Relaxed structures: Ima2 Ca2Ga2O5(010) on Pnma NaMgF3(001)

1 cell of Ca2Ga2O5(010) on 2 of NaMgF3(001), with [001] along [100]; the film is strained by +3.6% and +1.8% in the plane and −2.2% along its normal. The learned potential PET-MAD placed the film on the substrate, for up to three pairs of terminations. DFT then relaxed up to 6 Å on each side of the interface, with the rest of the substrate held and the rest of the film rigid, and the same atoms of each slab alone.

The interface (28 Ca, 84 F, 28 Ga, 28 Mg, 28 Na and 70 O atoms), relaxed in r2SCAN+rVV10:
266
Lattice="5.4421 0 0 0 15.1051 0 0 0 50.4" pbc="T T F"
F 1.721 0.077 6.728
F 1.722 3.705 6.73
F 1.721 7.629 6.728
F 1.722 11.258 6.73
F 5.167 5.665 7.054
F 5.167 13.218 7.054
Na 2.756 5.667 7.233
Na 2.756 13.22 7.233
Na 2.773 1.891 7.5
Na 2.773 9.444 7.5
F 5.143 1.89 7.648
F 5.143 9.443 7.648
Mg 0.093 3.841 7.68
Mg 0.093 7.49 7.68
Mg 0.093 11.394 7.68
Mg 0.093 15.043 7.68
F 3.807 4.049 8.637
F 3.809 7.284 8.639
F 3.807 11.602 8.637
F 3.809 14.837 8.639
F 0.989 4.088 9.35
F 0.989 7.242 9.349
F 0.989 11.641 9.35
F 0.989 14.795 9.349
F 2.502 1.889 9.754
F 2.502 9.441 9.754
Mg 2.701 0.003 10.269
Na 0.245 1.887 10.345
Mg 2.701 3.776 10.268
Na 5.118 5.665 10.271
Mg 2.701 7.555 10.269
Na 0.245 9.44 10.345
Mg 2.701 11.328 10.268
Na 5.118 13.218 10.271
F 2.881 5.666 10.757
F 2.881 13.218 10.757
F 4.317 0.378 11.347
F 4.317 3.399 11.345
F 4.317 7.931 11.347
F 4.317 10.951 11.345
F 1.62 0.381 11.892
F 1.62 3.396 11.892
F 1.62 7.933 11.892
F 1.62 10.948 11.892
F 0.173 5.664 12.431
F 0.173 13.217 12.431
Mg 0 0 12.94
Na 3.017 1.888 12.866
Mg 0 3.776 12.94
Mg 0 7.553 12.94
Na 3.017 9.441 12.866
Mg 0 11.329 12.94
Na 2.425 5.664 13.014
Na 2.425 13.217 13.014
F 5.269 1.888 13.449
F 5.269 9.441 13.449
F 3.822 4.157 13.989
F 3.822 7.172 13.989
F 3.822 11.71 13.989
F 3.822 14.724 13.989
F 1.101 4.157 14.526
F 1.101 7.172 14.526
F 1.101 11.71 14.526
F 1.101 14.724 14.526
F 2.548 1.888 15.066
F 2.548 9.441 15.066
Na 5.146 5.664 15.501
Na 5.146 13.217 15.501
Mg 2.721 0 15.575
Na 0.296 1.888 15.649
Mg 2.721 3.776 15.575
Mg 2.721 7.553 15.575
Na 0.296 9.441 15.649
Mg 2.721 11.329 15.575
F 2.894 5.664 16.084
F 2.894 13.217 16.084
F 4.341 0.381 16.623
F 4.341 3.396 16.623
F 4.341 7.933 16.623
F 4.341 10.948 16.623
F 1.62 0.381 17.161
F 1.62 3.396 17.161
F 1.62 7.933 17.161
F 1.62 10.948 17.161
F 0.173 5.664 17.7
F 0.173 13.217 17.7
Na 3.017 1.888 18.135
Na 3.017 9.441 18.135
Mg 0 0 18.209
Mg 0 3.776 18.209
Mg 0 7.553 18.209
Mg 0 11.329 18.209
Na 2.425 5.664 18.283
Na 2.425 13.217 18.283
F 5.269 1.888 18.718
F 5.269 9.441 18.718
F 3.797 4.146 19.23
F 3.839 7.151 19.261
F 3.818 11.73 19.277
F 3.818 14.749 19.277
F 1.092 4.143 19.844
F 1.142 7.154 19.766
F 1.108 11.7 19.806
F 1.074 14.737 19.819
F 2.588 9.447 20.323
F 2.546 1.895 20.366
Na 5.173 5.74 20.785
Mg 2.745 7.564 20.85
Na 5.141 13.126 20.843
Na 0.259 1.747 20.875
Mg 2.746 3.781 20.857
Na 0.267 9.465 20.95
Mg 2.698 11.31 20.917
Mg 2.718 15.101 20.855
F 2.911 5.654 21.395
F 2.832 13.226 21.394
F 4.471 3.447 21.764
F 4.399 7.791 21.885
F 4.373 11.048 21.863
F 4.289 0.353 22.004
F 1.612 8.032 22.35
F 1.583 0.389 22.404
F 1.548 10.906 22.517
F 1.849 3.433 22.638
F 0.406 5.682 23.035
F 0.097 13.2 23.103
Mg 0.077 3.786 23.294
Mg 0.094 7.601 23.485
Mg 0.044 15.097 23.536
Mg 5.329 11.305 23.581
Na 2.41 13.445 23.604
Na 2.892 1.726 23.701
Na 2.691 5.61 23.684
Na 2.687 9.296 23.831
F 5.317 1.956 23.939
F 4.945 9.431 23.933
F 3.474 11.657 24.415
F 4.413 4.312 24.701
F 3.976 7.162 24.718
F 3.893 14.873 24.757
O 1.203 7.698 25.113
O 1.103 14.844 25.162
O 0.631 11.393 25.476
O 2.717 2.016 25.975
O 2.269 5.325 25.998
Ga 2.372 11.417 26.021
Ca 5.256 1.549 26.233
Ca 5.352 5.799 26.194
Ga 2.488 7.215 26.314
Ca 5.273 9.255 26.31
Ga 2.474 0.006 26.371
Ca 5.19 13.348 26.404
O 2.944 9.798 26.579
Ga 2.296 3.641 26.701
O 2.813 13.038 26.715
O 0.422 3.598 27.04
O 3.992 7.275 27.458
O 3.991 0.152 27.567
O 1.253 0.196 27.811
O 1.274 7.347 27.786
O 3.134 3.734 28.382
O 5.436 9.639 28.632
Ga 5.009 3.703 28.698
O 0.026 12.891 28.656
Ca 2.511 9.139 28.801
Ga 5.276 7.538 28.998
Ca 2.446 13.432 28.952
Ga 5.265 15.069 29.032
Ca 2.541 1.583 29.168
Ca 2.471 5.859 29.172
O 5.336 2.057 29.425
O 5.422 5.357 29.366
Ga 5.008 11.267 29.379
O 3.124 11.271 29.671
O 3.84 7.673 30.261
O 3.849 14.855 30.314
O 1.121 7.691 30.456
O 1.125 14.848 30.46
O 0.389 11.27 31.09
O 2.703 2.081 31.387
O 2.698 5.356 31.386
Ga 2.279 11.27 31.375
Ca 5.186 1.573 31.621
Ca 5.187 5.863 31.621
Ga 2.533 7.492 31.74
Ga 2.533 15.047 31.74
Ca 5.186 9.124 31.858
Ca 5.187 13.416 31.858
Ga 2.278 3.718 32.106
O 2.705 9.634 32.094
O 2.697 12.908 32.094
O 0.389 3.718 32.39
O 1.162 0.127 33.083
O 3.883 0.128 33.121
O 1.16 7.309 33.082
O 3.881 7.308 33.123
O 3.11 3.718 33.815
Ga 5 3.718 34.1
O 5.424 9.633 34.111
O 5.419 12.908 34.111
Ca 2.465 9.126 34.346
Ca 2.466 13.415 34.346
Ga 5.254 7.495 34.465
Ga 5.254 15.045 34.465
Ca 2.465 1.572 34.583
Ca 2.466 5.864 34.583
O 5.426 2.081 34.819
O 5.418 5.356 34.819
Ga 5 11.27 34.83
O 3.11 11.27 35.115
O 1.162 7.68 35.846
O 3.883 7.68 35.808
O 1.16 14.861 35.847
O 3.881 14.861 35.807
O 0.389 11.27 36.539
O 2.703 2.081 36.836
O 2.698 5.356 36.835
Ga 2.279 11.27 36.825
Ca 5.186 1.573 37.071
Ca 5.187 5.863 37.071
Ga 2.533 7.492 37.19
Ga 2.533 15.047 37.19
Ca 5.186 9.124 37.307
Ca 5.187 13.416 37.308
O 2.705 9.634 37.544
O 2.697 12.908 37.544
Ga 2.278 3.718 37.555
O 0.389 3.718 37.84
O 1.162 0.127 38.533
O 1.16 7.309 38.532
O 3.883 0.128 38.571
O 3.881 7.308 38.572
O 3.122 3.718 39.274
Ga 5.012 3.718 39.569
O 5.248 9.627 39.558
O 5.244 12.915 39.555
Ca 2.566 9.15 39.746
Ca 2.571 13.393 39.747
Ga 5.255 7.452 39.911
Ga 5.255 15.087 39.912
Ca 2.492 1.546 40.105
Ca 2.494 5.888 40.112
O 5.44 2.06 40.278
O 5.435 5.378 40.278
Ga 4.974 11.271 40.288
O 3.082 11.271 40.561
O 1.223 7.84 41.074
O 1.225 14.7 41.073
O 3.905 7.608 41.458
O 3.908 14.928 41.452
O 0.432 11.272 42.003
O 2.843 5.293 42.346
Ga 2.325 11.276 42.288
O 2.837 2.118 42.351
Ca 5.144 1.674 42.619
Ca 5.144 5.76 42.62
Ga 2.314 7.785 42.592
Ga 2.315 14.773 42.591
Ca 5.165 9.125 42.688
Ca 5.166 13.419 42.695
Ga 2.125 3.708 42.769
O 2.852 9.639 42.949
O 2.849 12.911 42.951
O 0.395 3.716 43.168
O 0.9 7.468 43.677
O 0.899 15.076 43.677

The strained slab of Ima2 Ca2Ga2O5(010) alone (28 Ca, 28 Ga and 70 O atoms), relaxed in r2SCAN+rVV10:
126
Lattice="5.4421 0 0 0 15.1051 0 0 0 32" pbc="T T F"
O 0.846 7.508 6.805
O 0.959 14.993 6.816
O 0.418 11.19 7.253
O 2.875 2.132 7.539
O 2.823 5.421 7.536
Ga 2.132 11.091 7.671
Ca 5.189 1.558 7.773
Ca 5.169 5.856 7.758
Ca 5.164 13.238 7.809
Ga 2.345 0.309 7.876
Ga 2.31 7.339 7.879
Ca 5.131 9.173 7.856
O 2.774 9.435 8.034
Ga 2.337 3.776 8.175
O 2.951 12.573 8.179
O 0.444 3.707 8.46
O 3.937 15.076 8.873
O 3.963 7.344 9.047
O 1.283 0.3 9.429
O 1.282 7.211 9.435
O 3.101 3.743 9.898
Ga 4.993 3.72 10.167
O 0.018 9.641 10.17
O 0.045 12.934 10.171
Ca 2.524 13.402 10.294
Ca 2.483 9.079 10.414
Ga 5.263 7.527 10.547
Ga 5.3 14.973 10.557
Ca 2.64 1.612 10.722
Ca 2.581 5.846 10.702
O 5.183 2.048 10.876
O 5.321 5.345 10.914
Ga 5.025 11.281 10.89
O 3.137 11.266 11.193
O 3.846 7.678 11.825
O 3.829 14.837 11.767
O 1.111 7.706 12.01
O 1.102 14.865 12.026
O 0.39 11.269 12.618
O 2.704 2.079 12.915
O 2.698 5.354 12.914
Ga 2.279 11.269 12.903
Ca 5.187 1.572 13.15
Ca 5.188 5.862 13.15
Ga 2.533 7.491 13.268
Ga 2.534 15.046 13.268
Ca 5.187 9.123 13.386
Ca 5.188 13.415 13.386
Ga 2.279 3.716 13.634
O 2.705 9.633 13.622
O 2.698 12.907 13.622
O 0.39 3.717 13.918
O 1.162 0.126 14.611
O 3.883 0.126 14.649
O 1.161 7.307 14.61
O 3.882 7.307 14.651
O 3.111 3.716 15.343
Ga 5 3.716 15.628
O 5.425 9.632 15.639
O 5.419 12.907 15.639
Ca 2.466 9.124 15.874
Ca 2.466 13.414 15.874
Ga 5.255 7.494 15.993
Ga 5.255 15.044 15.993
Ca 2.466 1.571 16.111
Ca 2.467 5.863 16.111
O 5.426 2.08 16.347
O 5.419 5.354 16.347
Ga 5 11.269 16.358
O 3.111 11.269 16.643
O 3.883 7.678 17.336
O 3.882 14.86 17.335
O 1.162 7.679 17.374
O 1.161 14.86 17.375
O 0.39 11.269 18.067
O 2.704 2.079 18.364
O 2.698 5.354 18.363
Ga 2.279 11.269 18.353
Ca 5.187 1.572 18.599
Ca 5.188 5.862 18.599
Ga 2.533 7.491 18.718
Ga 2.534 15.046 18.718
Ca 5.187 9.123 18.835
Ca 5.188 13.415 18.836
Ga 2.279 3.716 19.083
O 2.705 9.633 19.072
O 2.698 12.907 19.072
O 0.39 3.717 19.368
O 1.162 0.126 20.061
O 3.883 0.126 20.099
O 1.161 7.307 20.06
O 3.882 7.307 20.1
O 3.122 3.716 20.802
Ga 5.012 3.717 21.097
O 5.248 9.625 21.086
O 5.244 12.914 21.083
Ca 2.566 9.149 21.274
Ca 2.572 13.392 21.275
Ga 5.255 7.451 21.439
Ga 5.256 15.086 21.44
Ca 2.493 1.545 21.633
Ca 2.495 5.887 21.64
O 5.44 2.059 21.806
O 5.436 5.377 21.806
Ga 4.975 11.27 21.816
O 3.082 11.27 22.089
O 1.224 7.839 22.602
O 1.226 14.699 22.601
O 3.905 7.607 22.986
O 3.909 14.927 22.98
O 0.433 11.271 23.531
Ga 2.326 11.275 23.816
O 2.838 2.117 23.879
O 2.844 5.292 23.874
Ca 5.144 1.673 24.147
Ca 5.145 5.759 24.148
Ga 2.314 7.784 24.12
Ga 2.316 14.771 24.119
Ca 5.166 9.124 24.216
Ca 5.167 13.418 24.223
Ga 2.125 3.707 24.297
O 2.853 9.638 24.477
O 2.85 12.91 24.479
O 0.395 3.714 24.696
O 0.901 7.467 25.205
O 0.899 15.075 25.205

The interface (28 Ca, 84 F, 28 Ga, 28 Mg, 28 Na and 70 O atoms), relaxed in r2SCAN+rVV10:
266
Lattice="5.4421 0 0 0 15.1051 0 0 0 50.4" pbc="T T F"
F 1.721 0.077 6.713
F 1.722 3.705 6.716
F 1.721 7.629 6.713
F 1.722 11.258 6.716
F 5.167 5.665 7.04
F 5.167 13.218 7.04
Na 2.756 5.667 7.218
Na 2.756 13.22 7.218
Na 2.773 1.891 7.485
Na 2.773 9.444 7.485
F 5.143 1.89 7.633
F 5.143 9.443 7.633
Mg 0.093 3.841 7.666
Mg 0.093 7.49 7.665
Mg 0.093 11.394 7.666
Mg 0.093 15.043 7.665
F 3.807 4.049 8.623
F 3.809 7.284 8.624
F 3.807 11.602 8.623
F 3.809 14.837 8.624
F 0.989 4.088 9.335
F 0.989 7.242 9.335
F 0.989 11.641 9.335
F 0.989 14.795 9.335
F 2.502 1.889 9.739
F 2.502 9.441 9.739
Mg 2.701 0.003 10.254
Na 0.245 1.887 10.33
Mg 2.701 3.776 10.254
Na 5.118 5.665 10.256
Mg 2.701 7.555 10.254
Na 0.245 9.44 10.33
Mg 2.701 11.328 10.254
Na 5.118 13.218 10.256
F 2.881 5.666 10.742
F 2.881 13.218 10.742
F 4.317 0.378 11.332
F 4.317 3.399 11.331
F 4.317 7.931 11.332
F 4.317 10.951 11.331
F 1.62 0.381 11.877
F 1.62 3.396 11.877
F 1.62 7.933 11.877
F 1.62 10.948 11.877
F 0.173 5.664 12.416
F 0.173 13.217 12.416
Mg 0 0 12.925
Na 3.017 1.888 12.851
Mg 0 3.776 12.925
Mg 0 7.553 12.925
Na 3.017 9.441 12.851
Mg 0 11.329 12.925
Na 2.425 5.664 13
Na 2.425 13.217 13
F 5.269 1.888 13.435
F 5.269 9.441 13.435
F 3.822 4.157 13.974
F 3.822 7.172 13.974
F 3.822 11.71 13.974
F 3.822 14.724 13.974
F 1.101 4.157 14.511
F 1.101 7.172 14.511
F 1.101 11.71 14.511
F 1.101 14.724 14.511
F 2.548 1.888 15.051
F 2.548 9.441 15.051
Na 5.146 5.664 15.486
Na 5.146 13.217 15.486
Mg 2.721 0 15.56
Na 0.296 1.888 15.634
Mg 2.721 3.776 15.56
Mg 2.721 7.553 15.56
Na 0.296 9.441 15.634
Mg 2.721 11.329 15.56
F 2.894 5.664 16.069
F 2.894 13.217 16.069
F 4.341 0.381 16.608
F 4.341 3.396 16.608
F 4.341 7.933 16.608
F 4.341 10.948 16.608
F 1.62 0.381 17.146
F 1.62 3.396 17.146
F 1.62 7.933 17.146
F 1.62 10.948 17.146
F 0.173 5.664 17.685
F 0.173 13.217 17.685
Na 3.017 1.888 18.12
Na 3.017 9.441 18.12
Mg 0 0 18.194
Mg 0 3.776 18.194
Mg 0 7.553 18.194
Mg 0 11.329 18.194
Na 2.425 5.664 18.268
Na 2.425 13.217 18.268
F 5.269 1.888 18.703
F 5.269 9.441 18.703
F 3.809 4.157 19.234
F 3.83 7.157 19.258
F 3.82 11.726 19.257
F 3.825 14.744 19.259
F 1.097 4.134 19.837
F 1.118 7.141 19.756
F 1.113 11.708 19.787
F 1.085 14.748 19.805
F 2.57 9.443 20.319
F 2.571 1.901 20.359
Mg 2.737 0.001 20.835
Na 5.166 5.721 20.777
Mg 2.7 7.554 20.832
Na 5.154 13.14 20.814
Na 0.277 1.774 20.862
Mg 2.755 3.783 20.854
Na 0.262 9.457 20.949
Mg 2.713 11.319 20.884
F 2.904 5.655 21.39
F 2.857 13.232 21.372
F 4.481 3.472 21.79
F 4.389 11.05 21.844
F 4.31 7.815 21.906
F 4.319 0.355 21.983
F 1.54 7.993 22.337
F 1.619 0.396 22.388
F 1.596 10.927 22.487
F 1.86 3.437 22.632
F 0.392 5.689 23.075
F 0.135 13.204 23.073
Mg 0.103 3.788 23.323
Mg 5.414 7.573 23.486
Mg 5.39 11.322 23.547
Mg 0.086 15.095 23.511
Na 2.458 13.427 23.579
Na 2.938 1.728 23.667
Na 2.812 5.657 23.686
Na 2.823 9.287 23.673
F 5.356 1.945 23.924
F 5.098 9.455 23.862
F 3.522 11.618 24.384
F 3.937 14.851 24.73
F 4.435 4.266 24.755
F 1.349 7.763 24.925
O 4.085 7.296 24.98
O 1.149 14.829 25.139
O 0.673 11.37 25.457
O 2.793 2 25.948
O 2.226 5.343 25.937
Ga 2.416 11.382 25.989
Ca 5.311 1.528 26.209
Ca 5.265 9.208 26.241
Ca 5.373 5.76 26.278
Ga 2.727 7.19 26.252
Ga 2.534 15.095 26.333
Ca 5.242 13.324 26.373
O 2.989 9.758 26.541
Ga 2.367 3.645 26.634
O 2.869 13.006 26.678
O 0.513 3.544 27.022
O 4.059 0.114 27.532
O 1.269 7.426 27.516
O 3.969 7.167 27.706
O 1.333 0.193 27.788
O 3.237 3.763 28.302
O 0.016 9.614 28.586
O 0.102 12.875 28.624
Ga 5.103 3.684 28.672
Ca 2.617 9.101 28.749
Ca 2.522 13.418 28.911
Ga 5.369 7.568 28.959
Ga 5.345 15.048 28.998
Ca 2.663 1.579 29.11
Ca 2.528 5.859 29.125
O 0.153 5.319 29.326
Ga 5.081 11.251 29.344
O 5.352 2.025 29.389
O 3.196 11.253 29.626
O 1.292 7.687 30.317
O 4.013 7.665 30.341
O 3.929 14.829 30.277
O 1.204 14.836 30.427
O 0.477 11.255 31.048
O 2.791 2.066 31.345
O 2.785 5.34 31.344
Ga 2.366 11.255 31.333
Ca 5.274 1.558 31.58
Ca 5.275 5.848 31.58
Ga 2.621 7.477 31.698
Ga 2.621 15.032 31.698
Ca 5.274 9.109 31.816
Ca 5.275 13.401 31.816
Ga 2.366 3.702 32.064
O 2.792 9.619 32.052
O 2.785 12.893 32.052
O 0.477 3.703 32.348
O 1.249 0.112 33.041
O 1.248 7.293 33.04
O 3.971 0.112 33.079
O 3.969 7.293 33.081
O 3.198 3.702 33.773
Ga 5.087 3.702 34.058
O 0.07 9.618 34.07
O 0.064 12.893 34.069
Ca 2.553 9.11 34.304
Ca 2.554 13.4 34.304
Ga 5.342 7.48 34.423
Ga 5.342 15.03 34.423
Ca 2.553 1.557 34.541
Ca 2.554 5.849 34.541
O 0.071 2.066 34.777
O 0.064 5.341 34.777
Ga 5.087 11.255 34.788
O 3.198 11.255 35.073
O 1.25 7.665 35.804
O 3.97 7.664 35.766
O 1.248 14.846 35.805
O 3.969 14.846 35.765
O 0.477 11.255 36.498
O 2.791 2.066 36.794
O 2.785 5.34 36.793
Ga 2.366 11.255 36.783
Ca 5.274 1.558 37.029
Ca 5.275 5.848 37.029
Ga 2.621 7.477 37.148
Ga 2.621 15.032 37.148
Ca 5.274 9.109 37.266
Ca 5.275 13.401 37.266
Ga 2.366 3.702 37.513
O 2.792 9.619 37.502
O 2.785 12.893 37.502
O 0.477 3.703 37.798
O 1.249 0.112 38.491
O 3.971 0.112 38.529
O 1.248 7.293 38.49
O 3.969 7.293 38.53
O 3.207 3.724 39.217
Ga 5.089 3.703 39.521
O 5.29 9.623 39.484
O 0.195 12.87 39.545
Ca 2.706 9.146 39.725
Ca 2.543 13.378 39.705
Ga 5.349 0.029 39.852
Ga 5.334 7.499 39.873
Ca 2.562 5.919 40.016
Ca 2.576 1.587 40.106
O 0.065 2.018 40.2
O 0.103 5.323 40.267
Ga 5.08 11.268 40.25
O 3.189 11.313 40.552
O 1.322 7.842 41.012
O 4.025 14.635 41.057
O 4.001 7.62 41.333
O 1.335 15.074 41.607
O 0.433 11.168 41.969
O 3.087 2.489 42.111
Ga 2.326 11.165 42.235
O 2.83 5.558 42.392
Ca 5.154 1.723 42.587
Ca 5.181 5.762 42.57
Ga 2.342 7.638 42.552
Ga 2.893 14.647 42.585
Ga 2.204 3.89 42.725
Ca 5.186 9.082 42.681
Ca 0.07 13.431 42.685
O 2.878 9.547 42.898
O 2.406 12.85 42.953
O 0.512 3.732 43.198
O 0.885 7.424 43.629
O 4.246 15.042 43.692

The strained slab of Ima2 Ca2Ga2O5(010) alone (28 Ca, 28 Ga and 70 O atoms), relaxed in r2SCAN+rVV10:
126
Lattice="5.4421 0 0 0 15.1051 0 0 0 32" pbc="T T F"
O 4.247 7.473 6.745
O 0.915 14.96 6.811
O 0.522 11.287 7.224
O 2.87 1.983 7.535
O 2.417 5.305 7.53
Ca 5.2 1.523 7.688
Ga 2.212 11.429 7.704
Ca 0.056 5.875 7.773
Ga 2.882 7.116 7.841
Ca 5.173 9.275 7.816
Ga 2.369 0.058 7.889
Ca 5.197 13.305 7.861
O 2.842 13.089 8.05
Ga 2.33 3.602 8.188
O 3.084 10.006 8.28
O 0.431 3.593 8.441
O 1.301 7.548 8.765
O 4.048 0.062 9.038
O 3.974 7.133 9.407
O 1.378 0.243 9.453
O 3.193 3.737 9.872
Ga 5.082 3.688 10.158
O 0.051 9.575 10.213
O 0.126 12.862 10.155
Ca 2.596 9.128 10.305
Ca 2.548 13.452 10.427
Ga 5.348 15.044 10.545
Ga 5.346 7.608 10.567
Ca 2.739 1.583 10.692
Ca 2.537 5.8 10.71
O 0.194 5.293 10.848
O 5.292 2.043 10.925
Ga 5.093 11.253 10.9
O 3.211 11.269 11.195
O 1.346 7.641 11.798
O 3.931 14.824 11.822
O 4.058 7.664 11.986
O 1.193 14.826 12.014
O 0.485 11.253 12.615
O 2.799 2.064 12.912
O 2.793 5.339 12.911
Ga 2.374 11.253 12.9
Ca 5.282 1.556 13.147
Ca 5.282 5.846 13.147
Ga 2.628 7.475 13.265
Ga 2.629 15.03 13.265
Ca 5.282 9.107 13.383
Ca 5.283 13.399 13.383
Ga 2.374 3.701 13.631
O 2.8 9.617 13.619
O 2.793 12.891 13.619
O 0.485 3.701 13.915
O 1.257 0.11 14.608
O 3.978 0.111 14.646
O 1.256 7.292 14.607
O 3.977 7.291 14.648
O 3.206 3.701 15.34
Ga 5.095 3.701 15.625
O 0.078 9.616 15.636
O 0.072 12.891 15.636
Ca 2.561 9.108 15.871
Ca 2.561 13.398 15.871
Ga 5.35 7.478 15.99
Ga 5.349 15.028 15.99
Ca 2.561 1.555 16.108
Ca 2.562 5.847 16.108
O 0.079 2.064 16.344
O 0.072 5.339 16.344
Ga 5.095 11.253 16.355
O 3.206 11.253 16.64
O 3.978 7.663 17.333
O 3.977 14.844 17.332
O 1.257 7.663 17.371
O 1.256 14.844 17.372
O 0.485 11.253 18.064
Ga 2.374 11.253 18.35
O 2.799 2.064 18.361
O 2.793 5.339 18.36
Ca 5.282 1.556 18.596
Ca 5.282 5.846 18.596
Ga 2.628 7.475 18.715
Ga 2.629 15.03 18.715
Ca 5.282 9.107 18.832
Ca 5.283 13.399 18.833
Ga 2.374 3.701 19.08
O 2.8 9.617 19.069
O 2.793 12.891 19.069
O 0.485 3.701 19.365
O 1.257 0.11 20.058
O 3.978 0.111 20.096
O 1.256 7.292 20.057
O 3.977 7.291 20.097
O 3.215 3.722 20.785
Ga 5.097 3.701 21.088
O 5.298 9.622 21.051
O 0.203 12.868 21.112
Ca 2.714 9.144 21.292
Ca 2.551 13.376 21.272
Ga 5.356 0.027 21.419
Ga 5.342 7.497 21.44
Ca 2.57 5.918 21.583
Ca 2.584 1.585 21.673
O 0.073 2.017 21.767
O 0.111 5.321 21.834
Ga 5.088 11.266 21.817
O 3.197 11.311 22.119
O 1.33 7.84 22.579
O 4.033 14.633 22.625
O 4.009 7.619 22.9
O 1.343 15.072 23.174
O 0.441 11.166 23.536
O 3.095 2.487 23.678
Ga 2.334 11.163 23.802
O 2.838 5.557 23.959
Ca 5.189 5.76 24.137
Ga 2.35 7.636 24.119
Ca 5.162 1.722 24.154
Ca 5.193 9.08 24.248
Ga 2.9 14.645 24.152
Ga 2.212 3.888 24.292
Ca 0.078 13.43 24.252
O 2.886 9.545 24.465
O 2.414 12.848 24.52
O 0.52 3.731 24.765
O 0.893 7.423 25.196
O 4.254 15.04 25.259
